Relaxed structures: Fm-3m KF(100) on P63/mmc MoTe2(0001)

5 cells of KF(100) on 6 of MoTe2(0001), with [011] along [11-20]; the film is strained by −1.2% and −5.0% in the plane and +1.2% along its normal. The learned potential PET-MAD placed the film on the substrate, for up to three pairs of terminations. DFT then relaxed up to 6 Å on each side of the interface, with the rest of the substrate held and the rest of the film rigid, and the same atoms of each slab alone.

The interface (35 F, 35 K, 24 Mo and 48 Te atoms), relaxed in r2SCAN+rVV10:
142
Lattice="3.5458 0 0 0 18.4246 0 0 0 57.6" pbc="T T F"
Te 1.768 1.024 6.625
Te 3.541 4.094 6.625
Te 1.768 7.165 6.625
Te 3.541 10.236 6.625
Te 1.768 13.307 6.625
Te 3.541 16.378 6.625
Mo 3.539 2.048 8.415
Mo 1.766 5.119 8.415
Mo 3.539 8.19 8.415
Mo 1.766 11.26 8.415
Mo 3.539 14.331 8.415
Mo 1.766 17.402 8.415
Te 1.767 1.024 10.208
Te 3.54 4.094 10.208
Te 1.767 7.165 10.208
Te 3.54 10.236 10.208
Te 1.767 13.307 10.208
Te 3.54 16.377 10.208
Te 0 2.047 13.686
Te 1.773 5.118 13.686
Te 0 8.189 13.686
Te 1.773 11.259 13.686
Te 0 14.33 13.686
Te 1.773 17.401 13.686
Mo 1.773 1.024 15.482
Mo 0 4.094 15.482
Mo 1.773 7.165 15.482
Mo 0 10.236 15.482
Mo 1.773 13.307 15.482
Mo 0 16.377 15.482
Te 0 2.047 17.277
Te 1.773 5.118 17.277
Te 0 8.189 17.277
Te 1.773 11.259 17.277
Te 0 14.33 17.277
Te 1.773 17.401 17.277
Te 1.773 1.024 20.806
Te 0 4.094 20.806
Te 1.773 7.165 20.806
Te 0 10.236 20.806
Te 1.773 13.307 20.806
Te 0 16.377 20.806
Mo 0 2.047 22.601
Mo 1.773 5.118 22.601
Mo 0 8.189 22.601
Mo 1.773 11.259 22.601
Mo 0 14.33 22.601
Mo 1.773 17.401 22.601
Te 1.773 1.024 24.397
Te 0 4.094 24.397
Te 1.773 7.165 24.397
Te 0 10.236 24.397
Te 1.773 13.307 24.397
Te 0 16.377 24.397
Te 3.542 2.056 27.885
Te 1.77 5.131 27.884
Te 3.542 8.203 27.882
Te 1.769 11.276 27.881
Te 3.543 14.345 27.884
Te 1.77 17.414 27.887
Mo 1.769 1.037 29.682
Mo 3.542 4.104 29.677
Mo 1.769 7.182 29.678
Mo 3.542 10.251 29.674
Mo 1.77 13.32 29.677
Mo 3.543 16.39 29.68
Te 3.542 2.063 31.474
Te 1.77 5.13 31.46
Te 3.542 8.208 31.47
Te 1.769 11.268 31.467
Te 3.543 14.342 31.475
Te 1.77 17.415 31.471
K 1.745 1.582 34.904
K 1.746 8.946 34.905
F 3.518 10.792 34.924
K 1.745 12.64 34.936
F 3.518 18.162 34.929
F 3.518 3.426 34.961
K 1.744 5.263 35.015
F 3.517 7.1 34.969
F 3.517 14.479 35
K 1.745 16.317 34.969
F 1.736 1.577 37.581
K 3.51 3.414 37.617
F 1.738 5.263 37.629
K 3.511 7.113 37.62
F 1.738 8.95 37.582
K 3.511 10.789 37.597
F 1.737 12.629 37.594
K 3.508 14.472 37.626
F 1.736 16.322 37.606
K 3.508 18.164 37.599
K 1.741 1.579 40.28
F 3.514 3.422 40.28
K 1.741 5.264 40.28
F 3.514 7.107 40.28
K 1.741 8.949 40.28
F 3.514 10.792 40.28
K 1.741 12.634 40.28
F 3.514 14.477 40.28
K 1.741 16.319 40.28
F 3.514 18.162 40.28
F 1.741 1.579 42.951
K 3.514 3.422 42.951
F 1.741 5.264 42.951
K 3.514 7.107 42.951
F 1.741 8.949 42.951
K 3.514 10.792 42.951
F 1.741 12.634 42.951
K 3.514 14.477 42.951
F 1.741 16.319 42.951
K 3.514 18.162 42.951
K 1.741 1.579 45.622
F 3.514 3.422 45.622
K 1.741 5.264 45.622
F 3.514 7.107 45.622
K 1.741 8.949 45.622
F 3.514 10.792 45.622
K 1.741 12.634 45.622
F 3.514 14.477 45.622
K 1.741 16.319 45.622
F 3.514 18.162 45.622
F 1.748 1.586 48.304
K 3.523 3.429 48.296
F 1.748 5.271 48.304
K 3.523 7.114 48.296
F 1.748 8.956 48.304
K 3.523 10.798 48.296
F 1.748 12.641 48.304
K 3.523 14.483 48.296
F 1.748 16.326 48.304
K 3.523 18.168 48.296
K 1.742 1.579 50.973
F 3.514 3.421 50.95
K 1.742 5.264 50.973
F 3.514 7.105 50.95
K 1.742 8.948 50.973
F 3.514 10.79 50.95
K 1.742 12.633 50.973
F 3.514 14.475 50.95
K 1.742 16.318 50.973
F 3.514 18.16 50.95

The strained slab of Fm-3m KF(100) alone (35 F and 35 K atoms), relaxed in r2SCAN+rVV10:
70
Lattice="3.5458 0 0 0 18.4246 0 0 0 30.24" pbc="T T F"
K 1.744 1.579 7.102
F 3.515 3.426 7.122
K 1.74 5.271 7.09
F 3.512 7.113 7.118
K 1.741 8.955 7.101
F 3.516 10.795 7.123
K 1.746 12.636 7.094
F 3.519 14.483 7.119
K 1.746 16.324 7.099
F 3.517 18.162 7.123
F 1.745 1.587 9.776
K 3.517 3.427 9.783
F 1.742 5.271 9.772
K 3.518 7.113 9.786
F 1.742 8.956 9.781
K 3.515 10.798 9.789
F 1.743 12.64 9.774
K 3.517 14.482 9.784
F 1.745 16.325 9.779
K 3.519 18.164 9.786
K 1.741 1.579 12.457
F 3.514 3.422 12.457
K 1.741 5.264 12.457
F 3.514 7.107 12.457
K 1.741 8.949 12.457
F 3.514 10.792 12.457
K 1.741 12.634 12.457
F 3.514 14.477 12.457
K 1.741 16.319 12.457
F 3.514 18.162 12.457
F 1.741 1.579 15.128
K 3.514 3.422 15.128
F 1.741 5.264 15.128
K 3.514 7.107 15.128
F 1.741 8.949 15.128
K 3.514 10.792 15.128
F 1.741 12.634 15.128
K 3.514 14.477 15.128
F 1.741 16.319 15.128
K 3.514 18.162 15.128
K 1.741 1.579 17.799
F 3.514 3.422 17.799
K 1.741 5.264 17.799
F 3.514 7.107 17.799
K 1.741 8.949 17.799
F 3.514 10.792 17.799
K 1.741 12.634 17.799
F 3.514 14.477 17.799
K 1.741 16.319 17.799
F 3.514 18.162 17.799
F 1.748 1.586 20.481
K 3.522 3.429 20.473
F 1.748 5.271 20.481
K 3.522 7.114 20.473
F 1.748 8.956 20.481
K 3.522 10.799 20.473
F 1.748 12.641 20.481
K 3.522 14.483 20.473
F 1.748 16.326 20.481
K 3.522 18.168 20.473
F 3.514 3.421 23.127
F 3.514 7.106 23.127
F 3.514 10.791 23.127
F 3.514 14.475 23.127
F 3.514 18.16 23.127
K 1.741 1.579 23.15
K 1.741 5.264 23.15
K 1.741 8.949 23.15
K 1.741 12.634 23.15
K 1.741 16.319 23.15
